Relaxed structures from a DFT study of gaseous TiHCl3; name: trichlorohydridotitanium

They can include metastable forms and fragments. An ion may have rearranged or come apart. Learned potentials proposed many of the starting structures.

The cation of TiHCl3 (3 Cl, 1 H and 1 Ti atoms, charge +1, doublet), relaxed in ωB97X-D3(BJ):
5
pbc="F F F"
Ti -0.265 0.881 0.02
H 1.155 -1.712 -0.256
Cl 0.953 -0.892 -1.234
Cl 0.476 0.757 2.026
Cl -2.319 0.965 -0.556

The anion of TiHCl3 (3 Cl, 1 H and 1 Ti atoms, charge -1, doublet), relaxed in ωB97X-D3(BJ):
5
pbc="F F F"
Ti 0.005 -0.01 -0.026
H 0.471 -1.609 -0.481
Cl -0.021 1.029 -2.059
Cl 1.562 0.723 1.501
Cl -2.018 -0.133 1.066
